Relaxed structures from a DFT study of the etch step (*NH)2(*O)SiF + HF(g) + HF(g) → (*NH)(*O)SiF2···*NH2 + HF(g) (HF adding across the Si-N back bond, with a second HF as the proton's relay; NH in place of two of the site's O neighbours) on α-cristobalite SiO2(101) with 4.9 single silanols per nm²

They can include metastable forms and reference structures, such as a clean host or a free molecule. Learned potentials proposed many of the starting structures, and made any amorphous part.

A slab (F3H19N2O61Si32), relaxed in r2SCAN+rVV10 with the first 40 atoms held:
117
Lattice="12.8567 0 0 -2.0524 12.6918 0 0 0 25" pbc="T T F"
H 7.08 2.814 6
H 3.353 5.987 6
H -0.375 9.16 6
H 8.755 12.333 6
H 1.73 0.184 6.474
H 10.859 3.357 6.474
H 7.132 6.53 6.474
H 3.405 9.703 6.474
O 5.86 1.102 7.332
O 2.133 4.275 7.332
O 11.262 7.448 7.332
O 7.535 10.621 7.332
Si 6.589 2.542 7.355
Si 2.862 5.715 7.355
Si -0.866 8.888 7.355
Si 8.264 12.061 7.355
Si 2.254 0.295 7.843
O 9.267 0.518 7.774
Si 11.383 3.467 7.843
O 5.539 3.691 7.774
Si 7.656 6.64 7.843
O 1.812 6.864 7.774
Si 3.929 9.813 7.843
O 10.941 10.037 7.774
O 0 2.816 7.898
O 9.129 5.989 7.898
O 5.402 9.162 7.898
O 1.675 12.335 7.898
Si 5.232 0.017 8.345
O 2.383 1.84 8.29
Si 1.505 3.19 8.345
O 11.512 5.013 8.29
Si 10.634 6.363 8.345
O 7.785 8.186 8.29
Si 6.907 9.536 8.345
O 4.058 11.358 8.29
O 7.806 2.577 8.414
O 4.078 5.75 8.414
O 0.351 8.923 8.414
O 9.481 12.096 8.414
Si 9.102 1.718 8.848
Si 5.373 4.892 8.845
Si 1.652 8.065 8.849
Si 10.779 11.237 8.849
O 10.407 2.67 8.87
O 6.681 5.843 8.864
O 2.954 9.022 8.863
O -0.776 12.193 8.862
O 5.255 0.632 9.843
O 1.532 3.878 9.801
O 10.677 6.994 9.83
O 6.953 10.175 9.825
O 5.152 4.295 10.325
O 1.476 7.479 10.339
O 10.565 10.661 10.341
O 8.915 1.13 10.359
Si 4.597 0.427 11.308
O 0.217 2.182 11.251
Si 0.929 3.636 11.271
O 9.245 5.408 11.338
Si 10.074 6.795 11.309
O 5.593 8.497 11.308
Si 6.342 9.921 11.289
O 1.744 11.707 11.268
O -0.128 4.797 11.647
O 9.08 8.026 11.639
O 5.318 11.138 11.616
O 3.581 1.641 11.654
Si 9.549 1.386 11.819
Si 5.736 4.482 11.82
Si 2.025 7.69 11.85
Si -1.714 10.853 11.841
O 7.205 3.817 11.915
O 11.009 0.742 11.998
O 3.495 7.048 12.022
O -0.268 10.16 11.975
O 9.623 2.946 12.188
O 5.891 6.042 12.199
O 2.162 9.261 12.209
O -1.524 12.419 12.197
Si 12.555 1.1 12.334
Si 8.696 4.273 12.34
Si 1.249 10.589 12.334
O 2.119 3.697 12.354
O 11.25 6.799 12.414
Si 5.028 7.4 12.371
O 7.518 10.011 12.397
N 5.811 0.459 12.512
Si 3.399 2.81 12.773
O 4.739 3.718 12.837
Si -0.278 5.944 12.795
O 0.989 6.943 12.831
Si 8.837 9.146 12.78
Si 5.113 12.211 12.79
O 10.101 10.151 12.862
N 8.582 0.551 13.052
H 5.541 0.963 13.356
H 9.249 0.015 13.611
O -0.206 1.714 13.832
O 8.798 4.866 13.846
O 1.334 11.201 13.833
H 8.183 1.473 13.873
O 5.129 7.98 13.877
H 0.67 1.763 14.239
O 3.044 2.197 14.227
O 8.478 8.466 14.209
F 5.026 11.464 14.187
O -0.4 5.297 14.269
H 6.004 8.134 14.25
H 12.028 4.443 14.357
H 1.98 10.841 14.444
H 8.516 4.231 14.518
H 8.985 7.699 14.492
F 7.825 2.287 14.597
H 3.785 1.972 14.806
H 6.486 1.966 15.038
F 5.593 1.616 15.212

A slab (F3H19N2O61Si32), relaxed in r2SCAN+rVV10 with the first 40 atoms held:
117
Lattice="12.8567 0 0 -2.0524 12.6918 0 0 0 25" pbc="T T F"
H 7.08 2.814 6
H 3.353 5.987 6
H -0.375 9.16 6
H 8.755 12.333 6
H 1.73 0.184 6.474
H 10.859 3.357 6.474
H 7.132 6.53 6.474
H 3.405 9.703 6.474
O 5.86 1.102 7.332
O 2.133 4.275 7.332
O 11.262 7.448 7.332
O 7.535 10.621 7.332
Si 6.589 2.542 7.355
Si 2.862 5.715 7.355
Si -0.866 8.888 7.355
Si 8.264 12.061 7.355
Si 2.254 0.295 7.843
O 9.267 0.518 7.774
Si 11.383 3.467 7.843
O 5.539 3.691 7.774
Si 7.656 6.64 7.843
O 1.812 6.864 7.774
Si 3.929 9.813 7.843
O 10.941 10.037 7.774
O 0 2.816 7.898
O 9.129 5.989 7.898
O 5.402 9.162 7.898
O 1.675 12.335 7.898
Si 5.232 0.017 8.345
O 2.383 1.84 8.29
Si 1.505 3.19 8.345
O 11.512 5.013 8.29
Si 10.634 6.363 8.345
O 7.785 8.186 8.29
Si 6.907 9.536 8.345
O 4.058 11.358 8.29
O 7.806 2.577 8.414
O 4.078 5.75 8.414
O 0.351 8.923 8.414
O 9.481 12.096 8.414
Si 10.781 11.238 8.847
Si 9.103 1.717 8.857
O 10.408 2.67 8.867
Si 5.377 4.892 8.852
O 6.68 5.847 8.865
Si 1.649 8.065 8.852
O 2.955 9.018 8.864
O -0.774 12.194 8.864
O 5.22 0.657 9.823
O 1.557 3.882 9.798
O 10.646 7.016 9.82
O 6.943 10.158 9.831
O 10.587 10.655 10.337
O 8.927 1.142 10.375
O 5.191 4.314 10.351
O 1.441 7.501 10.35
O 0.221 2.166 11.207
Si 4.625 0.424 11.306
Si 0.926 3.62 11.251
O 9.23 5.379 11.28
Si 10.019 6.794 11.289
O 5.54 8.475 11.294
Si 6.317 9.89 11.285
O 1.894 11.648 11.347
O -0.137 4.775 11.609
O 5.264 11.087 11.604
O 3.561 1.593 11.657
O 9.016 8.006 11.652
Si -1.707 10.855 11.843
Si 9.538 1.378 11.858
Si 5.721 4.485 11.872
Si 1.971 7.662 11.872
O 11.018 0.772 12.039
O 3.445 7.017 12.012
O -0.249 10.186 11.996
O 7.197 3.856 12.051
O 9.606 2.945 12.215
O -1.524 12.421 12.194
Si 12.571 1.111 12.327
O 5.823 6.037 12.294
O 2.123 9.213 12.307
N 5.895 0.54 12.446
O 2.103 3.675 12.357
Si 8.72 4.294 12.372
O 11.212 6.798 12.376
Si 4.969 7.401 12.376
O 7.481 9.971 12.403
Si 1.263 10.584 12.403
Si 3.366 2.762 12.773
O 4.724 3.646 12.835
Si -0.352 5.908 12.755
O 0.947 6.868 12.838
Si 8.829 9.142 12.801
O 10.092 10.148 12.835
Si 5.138 12.204 12.754
H 5.987 1.453 12.879
N 8.594 0.49 13.041
H 7.204 12.671 13.624
O -0.098 1.763 13.804
O 8.823 4.893 13.868
O 5.189 7.968 13.881
O 1.263 11.193 13.901
H 7.91 1.418 14.121
H 4.796 8.807 14.137
F 4.947 11.4 14.122
H 0.788 1.704 14.19
O 2.975 2.156 14.221
H 9.699 5.086 14.224
O -0.717 5.204 14.172
O 8.691 8.523 14.282
H 2.028 11.658 14.252
H -0.326 4.346 14.365
H 7.916 7.989 14.478
H 3.661 1.715 14.746
F 7.329 1.905 14.77
H 5.967 1.258 15.253
F 5.108 0.886 15.431

A slab (F3H19N2O61Si32), relaxed in r2SCAN+rVV10 with the first 40 atoms held:
117
Lattice="12.8567 0 0 -2.0524 12.6918 0 0 0 25" pbc="T T F"
H 7.08 2.814 6
H 3.353 5.987 6
H -0.375 9.16 6
H 8.755 12.333 6
H 1.73 0.184 6.474
H 10.859 3.357 6.474
H 7.132 6.53 6.474
H 3.405 9.703 6.474
O 5.86 1.102 7.332
O 2.133 4.275 7.332
O 11.262 7.448 7.332
O 7.535 10.621 7.332
Si 6.589 2.542 7.355
Si 2.862 5.715 7.355
Si -0.866 8.888 7.355
Si 8.264 12.061 7.355
Si 2.254 0.295 7.843
O 9.267 0.518 7.774
Si 11.383 3.467 7.843
O 5.539 3.691 7.774
Si 7.656 6.64 7.843
O 1.812 6.864 7.774
Si 3.929 9.813 7.843
O 10.941 10.037 7.774
O 0 2.816 7.898
O 9.129 5.989 7.898
O 5.402 9.162 7.898
O 1.675 12.335 7.898
Si 5.232 0.017 8.345
O 2.383 1.84 8.29
Si 1.505 3.19 8.345
O 11.512 5.013 8.29
Si 10.634 6.363 8.345
O 7.785 8.186 8.29
Si 6.907 9.536 8.345
O 4.058 11.358 8.29
O 7.806 2.577 8.414
O 4.078 5.75 8.414
O 0.351 8.923 8.414
O 9.481 12.096 8.414
Si 10.776 11.237 8.846
Si 9.103 1.719 8.852
O 10.409 2.669 8.867
Si 5.378 4.892 8.851
O 6.68 5.848 8.863
Si 1.649 8.065 8.855
O 2.954 9.02 8.863
O -0.775 12.19 8.865
O 5.262 0.618 9.845
O 1.547 3.861 9.811
O 10.674 7.028 9.811
O 6.928 10.169 9.827
O 5.206 4.298 10.343
O 10.524 10.668 10.334
O 8.911 1.153 10.366
O 1.456 7.494 10.352
O 0.223 2.133 11.229
O 9.229 5.355 11.195
Si 4.598 0.409 11.303
Si 0.917 3.596 11.266
Si 10.012 6.772 11.253
O 5.522 8.506 11.3
Si 6.29 9.922 11.284
O 1.74 11.691 11.285
O 3.566 1.627 11.609
O -0.147 4.752 11.627
O 8.993 7.973 11.603
O 5.269 11.138 11.61
Si 9.521 1.385 11.845
Si 11.094 10.817 11.839
Si 5.726 4.513 11.863
Si 1.959 7.685 11.884
O -0.311 10.136 11.934
O 10.995 0.758 12.013
O 7.203 3.901 12.083
O 3.431 7.056 12.071
O 9.61 2.952 12.216
O 5.826 6.074 12.233
O -1.566 12.376 12.245
Si 12.541 1.081 12.335
Si 8.739 4.314 12.341
O 2.068 9.244 12.29
O 2.08 3.644 12.389
O 11.177 6.774 12.372
Si 4.965 7.434 12.394
O 7.471 9.985 12.391
Si 1.189 10.594 12.353
N 5.797 0.464 12.52
Si 3.391 2.773 12.747
Si -0.368 5.909 12.749
O 4.702 3.713 12.832
O 0.921 6.877 12.828
Si 8.774 9.091 12.757
O 10.053 10.082 12.838
Si 5.108 12.211 12.8
N 8.571 0.525 13.033
H 5.548 1.01 13.342
H 7.18 12.69 13.606
O -0.165 1.729 13.82
O 8.955 5.02 13.79
O 5.079 8.03 13.888
O 1.265 11.172 13.862
H 8.125 1.551 14.032
H 1.059 12.095 14.029
H 0.701 1.663 14.239
O 3.102 2.056 14.18
H 9.835 4.933 14.18
O -0.748 5.229 14.179
H 5.951 8.223 14.249
O 8.432 8.381 14.175
F 5.029 11.456 14.189
H 8.748 7.482 14.317
H -0.251 4.455 14.459
F 7.819 2.237 14.721
H 3.847 2.029 14.801
H 6.439 1.969 15.155
F 5.535 1.665 15.313

A slab (F3H19N2O61Si32), relaxed in r2SCAN+rVV10 with the first 40 atoms held:
117
Lattice="12.8567 0 0 -2.0524 12.6918 0 0 0 25" pbc="T T F"
H 7.08 2.814 6
H 3.353 5.987 6
H -0.375 9.16 6
H 8.755 12.333 6
H 1.73 0.184 6.474
H 10.859 3.357 6.474
H 7.132 6.53 6.474
H 3.405 9.703 6.474
O 5.86 1.102 7.332
O 2.133 4.275 7.332
O 11.262 7.448 7.332
O 7.535 10.621 7.332
Si 6.589 2.542 7.355
Si 2.862 5.715 7.355
Si -0.866 8.888 7.355
Si 8.264 12.061 7.355
Si 2.254 0.295 7.843
O 9.267 0.518 7.774
Si 11.383 3.467 7.843
O 5.539 3.691 7.774
Si 7.656 6.64 7.843
O 1.812 6.864 7.774
Si 3.929 9.813 7.843
O 10.941 10.037 7.774
O 0 2.816 7.898
O 9.129 5.989 7.898
O 5.402 9.162 7.898
O 1.675 12.335 7.898
Si 5.232 0.017 8.345
O 2.383 1.84 8.29
Si 1.505 3.19 8.345
O 11.512 5.013 8.29
Si 10.634 6.363 8.345
O 7.785 8.186 8.29
Si 6.907 9.536 8.345
O 4.058 11.358 8.29
O 7.806 2.577 8.414
O 4.078 5.75 8.414
O 0.351 8.923 8.414
O 9.481 12.096 8.414
Si 10.777 11.238 8.846
Si 9.105 1.717 8.856
O 10.408 2.673 8.865
Si 5.378 4.891 8.854
O 6.679 5.848 8.863
Si 1.65 8.064 8.853
O 2.953 9.02 8.865
O -0.774 12.189 8.865
O 5.22 0.626 9.84
O 1.559 3.899 9.788
O 10.676 7.021 9.815
O 6.911 10.168 9.83
O 10.543 10.663 10.335
O 8.934 1.141 10.364
O 5.211 4.303 10.353
O 1.457 7.49 10.352
O 0.318 2.131 11.206
Si 0.953 3.616 11.245
O 9.21 5.37 11.21
Si 4.611 0.414 11.325
Si 10.015 6.773 11.258
O 5.533 8.469 11.285
Si 6.278 9.903 11.287
O 1.807 11.669 11.347
O -0.152 4.736 11.607
O 9.012 7.984 11.612
O 5.222 11.082 11.646
O 3.571 1.614 11.655
Si 9.559 1.373 11.846
Si -1.746 10.83 11.84
Si 5.733 4.488 11.877
Si 1.961 7.652 11.883
O -0.293 10.14 11.947
O 11.06 0.807 12.002
O 7.212 3.872 12.092
O 3.436 7.03 12.071
O 9.648 2.957 12.171
O -1.533 12.383 12.233
Si 12.606 1.105 12.325
O 2.135 3.728 12.338
Si 8.753 4.289 12.332
O 5.825 6.046 12.273
O 2.076 9.205 12.318
O 11.179 6.756 12.382
Si 4.97 7.413 12.388
O 7.462 9.967 12.389
Si 1.209 10.568 12.373
N 5.863 0.513 12.487
Si -0.369 5.876 12.742
Si 3.371 2.781 12.769
O 4.737 3.653 12.85
O 0.919 6.848 12.829
Si 8.784 9.108 12.756
O 10.063 10.099 12.837
Si 5.173 12.254 12.757
N 8.622 0.489 12.965
H 5.931 1.413 12.951
H 9.155 0.242 13.791
O -0.062 1.775 13.797
O 8.964 4.94 13.811
O 5.086 8.05 13.873
O 1.271 11.23 13.853
H 0.845 1.769 14.145
H 9.87 4.914 14.148
O 2.917 2.175 14.198
O -0.737 5.17 14.164
H 5.973 8.179 14.23
O 8.446 8.405 14.183
F 5.052 11.471 14.182
H -0.321 4.323 14.357
H 8.813 7.532 14.352
H 1.499 10.675 14.602
H 3.526 1.629 14.725
H 3.934 11.101 15.225
F 4.729 0.896 15.733
H 2.787 12.651 15.799
F 3.236 11.097 15.869

A slab (F2H18N2O61Si32), relaxed in r2SCAN+rVV10 with the first 40 atoms held:
115
Lattice="12.8567 0 0 -2.0524 12.6918 0 0 0 25" pbc="T T F"
H 7.08 2.814 6
H 3.353 5.987 6
H -0.375 9.16 6
H 8.755 12.333 6
H 1.73 0.184 6.474
H 10.859 3.357 6.474
H 7.132 6.53 6.474
H 3.405 9.703 6.474
O 5.86 1.102 7.332
O 2.133 4.275 7.332
O 11.262 7.448 7.332
O 7.535 10.621 7.332
Si 6.589 2.542 7.355
Si 2.862 5.715 7.355
Si -0.866 8.888 7.355
Si 8.264 12.061 7.355
Si 2.254 0.295 7.843
O 9.267 0.518 7.774
Si 11.383 3.467 7.843
O 5.539 3.691 7.774
Si 7.656 6.64 7.843
O 1.812 6.864 7.774
Si 3.929 9.813 7.843
O 10.941 10.037 7.774
O 0 2.816 7.898
O 9.129 5.989 7.898
O 5.402 9.162 7.898
O 1.675 12.335 7.898
Si 5.232 0.017 8.345
O 2.383 1.84 8.29
Si 1.505 3.19 8.345
O 11.512 5.013 8.29
Si 10.634 6.363 8.345
O 7.785 8.186 8.29
Si 6.907 9.536 8.345
O 4.058 11.358 8.29
O 7.806 2.577 8.414
O 4.078 5.75 8.414
O 0.351 8.923 8.414
O 9.481 12.096 8.414
Si 9.103 1.719 8.841
Si 10.776 11.238 8.846
O 10.408 2.671 8.869
Si 5.377 4.894 8.854
O 6.682 5.845 8.864
Si 1.644 8.062 8.85
O 2.952 9.014 8.866
O -0.774 12.188 8.865
O 5.273 0.625 9.843
O 1.572 3.88 9.798
O 10.673 7.002 9.824
O 6.953 10.146 9.842
O 8.905 1.136 10.345
O 1.401 7.464 10.328
O 10.527 10.677 10.337
O 5.199 4.333 10.362
O 0.29 2.085 11.153
Si 0.948 3.561 11.24
O 9.228 5.351 11.246
Si 4.677 0.386 11.332
Si 10.053 6.747 11.285
Si 6.406 9.906 11.341
O 5.584 8.508 11.352
O 1.944 11.613 11.362
O 3.588 1.572 11.585
O -0.168 4.659 11.615
O 9.06 7.948 11.673
Si 9.55 1.385 11.795
Si 1.953 7.59 11.842
O -0.226 10.19 11.826
Si -1.696 10.827 11.817
O 5.511 11.169 11.762
O 11.024 0.758 11.931
Si 5.698 4.502 11.894
O 3.455 7.002 11.904
O 7.177 3.857 12.084
O 9.599 2.941 12.188
O -1.539 12.38 12.245
Si 12.569 1.079 12.28
O 5.806 6.048 12.341
O 2.039 9.122 12.323
O 2.111 3.629 12.359
Si 8.714 4.29 12.351
O 11.237 6.711 12.381
Si 4.944 7.42 12.375
O 7.603 9.921 12.429
Si 1.257 10.534 12.364
N 5.87 0.532 12.56
H 6.263 1.467 12.593
Si 3.382 2.7 12.729
O 4.698 3.64 12.837
Si -0.338 5.803 12.755
O 0.983 6.731 12.812
Si 8.921 9.074 12.832
O 10.201 10.056 12.856
N 8.616 0.541 13.038
Si 4.877 11.96 13.035
F 3.734 10.807 13.377
H 7.205 12.555 13.451
O -0.165 1.789 13.744
H 8.429 1.185 13.806
O 8.846 4.87 13.855
O 5.015 7.993 13.891
O 1.111 11.15 13.866
H 4.582 8.84 14.048
H 0.715 1.744 14.145
O 2.981 1.995 14.144
O -0.696 5.106 14.178
H 9.726 5.095 14.181
H 3.348 1.12 14.309
H -0.404 4.196 14.303
O 8.801 8.446 14.313
H 1.928 11.083 14.37
H 8.024 7.921 14.521
F 5.409 11.823 14.557

A slab (F2H18N2O61Si32), relaxed in r2SCAN+rVV10 with the first 40 atoms held:
115
Lattice="12.8567 0 0 -2.0524 12.6918 0 0 0 25" pbc="T T F"
H 7.08 2.814 6
H 3.353 5.987 6
H -0.375 9.16 6
H 8.755 12.333 6
H 1.73 0.184 6.474
H 10.859 3.357 6.474
H 7.132 6.53 6.474
H 3.405 9.703 6.474
O 5.86 1.102 7.332
O 2.133 4.275 7.332
O 11.262 7.448 7.332
O 7.535 10.621 7.332
Si 6.589 2.542 7.355
Si 2.862 5.715 7.355
Si -0.866 8.888 7.355
Si 8.264 12.061 7.355
Si 2.254 0.295 7.843
O 9.267 0.518 7.774
Si 11.383 3.467 7.843
O 5.539 3.691 7.774
Si 7.656 6.64 7.843
O 1.812 6.864 7.774
Si 3.929 9.813 7.843
O 10.941 10.037 7.774
O 0 2.816 7.898
O 9.129 5.989 7.898
O 5.402 9.162 7.898
O 1.675 12.335 7.898
Si 5.232 0.017 8.345
O 2.383 1.84 8.29
Si 1.505 3.19 8.345
O 11.512 5.013 8.29
Si 10.634 6.363 8.345
O 7.785 8.186 8.29
Si 6.907 9.536 8.345
O 4.058 11.358 8.29
O 7.806 2.577 8.414
O 4.078 5.75 8.414
O 0.351 8.923 8.414
O 9.481 12.096 8.414
Si 10.782 11.239 8.848
Si 9.104 1.712 8.868
O 10.41 2.663 8.869
Si 5.377 4.893 8.854
O 6.682 5.845 8.864
Si 1.651 8.063 8.858
O 2.949 9.027 8.863
O -0.771 12.195 8.864
O 5.163 0.693 9.8
O 1.592 3.881 9.797
O 10.683 7.011 9.818
O 6.889 10.22 9.803
O 10.608 10.672 10.347
O 8.886 1.146 10.39
O 5.208 4.313 10.36
O 1.487 7.487 10.359
O 0.382 2.082 11.198
Si 4.795 0.402 11.334
H 6.987 1.005 11.258
Si 1.028 3.559 11.265
O 9.358 5.31 11.281
Si 10.114 6.74 11.302
O 5.669 8.447 11.274
Si 6.373 9.909 11.3
O 2.189 11.606 11.512
O -0.062 4.664 11.68
O 9.093 7.912 11.704
Si -1.621 10.831 11.832
O 5.28 11.007 11.779
O 11.084 0.744 11.873
Si 9.57 1.303 11.882
O 3.741 1.462 11.922
Si 5.799 4.488 11.862
Si 2.063 7.607 11.873
O -0.113 10.253 11.867
N 6.392 0.723 12.041
O 7.271 3.827 11.977
O 3.555 7.001 11.984
O 9.68 2.884 12.21
Si 12.6 1.071 12.29
O 2.243 3.62 12.33
O 5.913 6.026 12.307
O 2.181 9.146 12.348
O 7.655 9.974 12.275
O -1.487 12.38 12.276
Si 8.801 4.229 12.35
O 11.34 6.754 12.354
Si 5.077 7.409 12.368
Si 1.369 10.536 12.436
H 6.371 1.529 12.665
Si -0.255 5.844 12.779
O 1.07 6.769 12.837
Si 8.924 9.112 12.786
O 10.262 10.026 12.832
Si 3.489 2.761 12.866
O 4.841 3.644 12.868
N 8.728 0.415 13.08
Si 5.32 12.032 13.073
H 9.403 0.108 13.774
O -0.186 1.775 13.761
O 8.834 4.819 13.855
O 5.277 8.005 13.862
H 5.275 8.958 14.021
O 1.263 11.093 13.952
F 3.954 12.134 13.994
H 0.636 1.652 14.25
H 9.687 5.053 14.238
O -0.631 5.186 14.215
F 5.927 10.963 14.175
O 8.707 8.559 14.286
O 3.051 2.283 14.355
H -0.353 4.277 14.364
H 2.108 11.269 14.38
H 7.873 8.119 14.478
H 3.601 1.653 14.824

A slab (F2H18N2O61Si32), relaxed in r2SCAN+rVV10 with the first 40 atoms held:
115
Lattice="12.8567 0 0 -2.0524 12.6918 0 0 0 25" pbc="T T F"
H 7.08 2.814 6
H 3.353 5.987 6
H -0.375 9.16 6
H 8.755 12.333 6
H 1.73 0.184 6.474
H 10.859 3.357 6.474
H 7.132 6.53 6.474
H 3.405 9.703 6.474
O 5.86 1.102 7.332
O 2.133 4.275 7.332
O 11.262 7.448 7.332
O 7.535 10.621 7.332
Si 6.589 2.542 7.355
Si 2.862 5.715 7.355
Si -0.866 8.888 7.355
Si 8.264 12.061 7.355
Si 2.254 0.295 7.843
O 9.267 0.518 7.774
Si 11.383 3.467 7.843
O 5.539 3.691 7.774
Si 7.656 6.64 7.843
O 1.812 6.864 7.774
Si 3.929 9.813 7.843
O 10.941 10.037 7.774
O 0 2.816 7.898
O 9.129 5.989 7.898
O 5.402 9.162 7.898
O 1.675 12.335 7.898
Si 5.232 0.017 8.345
O 2.383 1.84 8.29
Si 1.505 3.19 8.345
O 11.512 5.013 8.29
Si 10.634 6.363 8.345
O 7.785 8.186 8.29
Si 6.907 9.536 8.345
O 4.058 11.358 8.29
O 7.806 2.577 8.414
O 4.078 5.75 8.414
O 0.351 8.923 8.414
O 9.481 12.096 8.414
Si 9.096 1.716 8.838
Si 10.779 11.238 8.845
O 10.405 2.668 8.873
Si 5.376 4.892 8.852
O 6.683 5.844 8.866
Si 1.652 8.066 8.854
O 2.954 9.021 8.863
O -0.777 12.195 8.865
O 5.313 0.64 9.826
O 1.548 3.879 9.803
O 10.645 6.981 9.835
O 6.922 10.204 9.809
O 8.868 1.112 10.333
O 10.573 10.647 10.332
O 5.19 4.321 10.353
O 1.478 7.506 10.361
Si 4.758 0.396 11.322
Si 1.075 3.638 11.321
Si 10.114 6.711 11.332
O 5.588 8.553 11.318
Si 6.328 9.994 11.294
O 1.898 11.674 11.288
O 0.505 2.13 11.388
O 9.461 5.224 11.377
O 11.158 0.768 11.583
O 3.714 1.605 11.646
Si 9.636 1.249 11.729
O -0.029 4.734 11.738
O 9.034 7.847 11.726
O 5.396 11.229 11.708
Si 5.785 4.505 11.848
Si -1.667 10.78 11.821
O 7.266 3.865 11.95
Si 2.061 7.673 11.866
O -0.191 10.139 11.888
O 3.54 7.048 11.987
Si 12.596 1.036 12.277
O 9.541 2.725 12.348
O 2.324 3.768 12.333
O 5.911 6.062 12.252
O 2.18 9.228 12.309
O 7.61 9.991 12.315
Si 1.306 10.588 12.32
O -1.511 12.332 12.256
Si 8.784 4.164 12.384
O 11.345 6.805 12.366
Si 5.063 7.435 12.369
N 5.957 0.459 12.524
Si 3.516 2.764 12.758
Si -0.229 5.932 12.826
Si 8.866 9.067 12.787
O 10.191 9.998 12.822
H 7.519 11.916 12.813
N 9.017 0.081 12.945
O 4.857 3.671 12.88
O 1.079 6.874 12.866
Si 5.158 12.154 13.131
H 5.791 1.201 13.194
O 12.308 1.545 13.789
O 1.339 11.306 13.786
H 9.276 0.451 13.861
O 8.954 4.799 13.873
O 5.294 7.973 13.883
F 4.92 10.792 14.013
H 5.057 8.896 14.057
O 3.134 2.078 14.181
H 3.301 1.133 14.262
H 0.173 1.907 14.31
O -0.47 5.335 14.31
O 8.616 8.54 14.292
H 11.469 5.178 14.55
H 7.755 8.147 14.469
F 7.271 0.339 14.558
H 8.493 4.385 14.605
H 1.323 10.745 14.563
